Relaxed surfaces of Zr4CN3 (R-3m)

Miller indices refer to the conventional cell with roughly a = 3.3 Å, c = 32.0 Å. A slab's termination, or an adsorbate's site, needn't be the most stable one. Unless it was free, the lattice is the bulk crystal's, which may come from another functional.

A (01-18) slab with N added as an adsorbate (C8N25Zr32), relaxed in RPBE with the first 32 atoms held:
65
Lattice="6.5763 0 0 0 13.1542 0 0 0 22.0309" pbc="T T F"
C 0 9.891 6.239
C 3.288 9.891 6.239
N 0 0.073 6.29
N 3.288 0.073 6.29
N 0 3.288 6.279
N 3.288 3.288 6.279
N 0 6.5 6.251
N 3.288 6.5 6.251
Zr 1.644 1.661 6.439
Zr 4.932 1.661 6.439
Zr 1.644 4.927 6.425
Zr 4.932 4.927 6.425
Zr 1.644 8.233 6.358
Zr 4.932 8.233 6.358
Zr 1.644 11.504 6.391
Zr 4.932 11.504 6.391
N 1.644 1.646 8.547
N 4.932 1.646 8.547
N 1.644 4.92 8.536
N 4.932 4.92 8.536
C 1.644 8.222 8.542
C 4.932 8.222 8.542
N 1.644 11.535 8.517
N 4.932 11.535 8.517
Zr 0 6.6 8.649
Zr 3.288 6.6 8.649
Zr 0 9.85 8.641
Zr 3.288 9.85 8.641
Zr 0 0.016 8.672
Zr 3.288 0.016 8.672
Zr 0 3.275 8.673
Zr 3.288 3.275 8.673
Zr 4.932 11.531 10.849
Zr 1.644 1.658 10.874
Zr 4.932 1.664 10.874
Zr 4.933 4.929 10.906
Zr 1.644 8.199 10.88
Zr 4.932 8.206 10.871
Zr 1.644 11.535 10.855
N 3.289 0.005 10.984
N 6.576 0.005 10.984
N 3.306 3.256 11.019
N 6.559 3.256 11.019
Zr 1.644 4.907 10.983
C 0 6.583 10.995
C 3.288 6.583 10.995
N 0.002 9.886 10.991
N 3.286 9.886 10.992
Zr 0.004 9.892 13.099
Zr 3.284 9.892 13.099
Zr 0.004 13.131 13.089
Zr 3.285 13.131 13.089
N 1.645 1.505 13.159
N 4.932 1.595 13.24
Zr 3.325 6.629 13.16
Zr 6.54 6.628 13.16
N 1.644 11.517 13.248
N 4.932 11.52 13.243
Zr 0.011 3.303 13.264
Zr 3.278 3.303 13.263
C 4.933 4.932 13.3
C 1.645 4.975 13.304
N 1.644 8.323 13.271
N 4.932 8.304 13.288
N 1.645 4.146 14.445

A (01-18) slab with N added as an adsorbate (C8N25Zr32), relaxed in RPBE with the first 32 atoms held:
65
Lattice="6.5763 0 0 0 13.1542 0 0 0 22.0309" pbc="T T F"
C 0 9.891 6.239
C 3.288 9.891 6.239
N 0 0.073 6.29
N 3.288 0.073 6.29
N 0 3.288 6.279
N 3.288 3.288 6.279
N 0 6.5 6.251
N 3.288 6.5 6.251
Zr 1.644 1.661 6.439
Zr 4.932 1.661 6.439
Zr 1.644 4.927 6.425
Zr 4.932 4.927 6.425
Zr 1.644 8.233 6.358
Zr 4.932 8.233 6.358
Zr 1.644 11.504 6.391
Zr 4.932 11.504 6.391
N 1.644 1.646 8.547
N 4.932 1.646 8.547
N 1.644 4.92 8.536
N 4.932 4.92 8.536
C 1.644 8.222 8.542
C 4.932 8.222 8.542
N 1.644 11.535 8.517
N 4.932 11.535 8.517
Zr 0 6.6 8.649
Zr 3.288 6.6 8.649
Zr 0 9.85 8.641
Zr 3.288 9.85 8.641
Zr 0 0.016 8.672
Zr 3.288 0.016 8.672
Zr 0 3.275 8.673
Zr 3.288 3.275 8.673
Zr 4.932 1.646 10.848
Zr 1.644 11.524 10.839
Zr 4.932 11.53 10.846
Zr 1.644 1.639 10.863
Zr 1.644 4.962 10.899
Zr 4.932 4.973 10.903
Zr 1.644 8.19 10.89
Zr 4.932 8.187 10.904
N 3.293 0 10.975
N 6.572 0 10.975
N 3.293 3.269 11.002
N 6.571 3.269 11.002
C 0.004 6.58 10.995
C 3.284 6.58 10.995
N 3.291 9.89 10.988
N 6.573 9.89 10.988
Zr 0.026 3.24 13.128
Zr 3.262 3.24 13.128
Zr 3.297 9.894 13.095
Zr 6.568 9.894 13.095
Zr 0.001 13.136 13.083
Zr 3.288 13.136 13.083
N 4.932 1.563 13.197
N 4.932 8.431 13.194
N 1.644 11.522 13.24
N 4.932 11.526 13.24
N 1.644 1.581 13.264
C 1.644 4.895 13.29
Zr 0.022 6.568 13.266
Zr 3.266 6.568 13.266
N 1.644 8.279 13.291
C 4.932 4.811 13.528
N 4.932 5.858 14.435
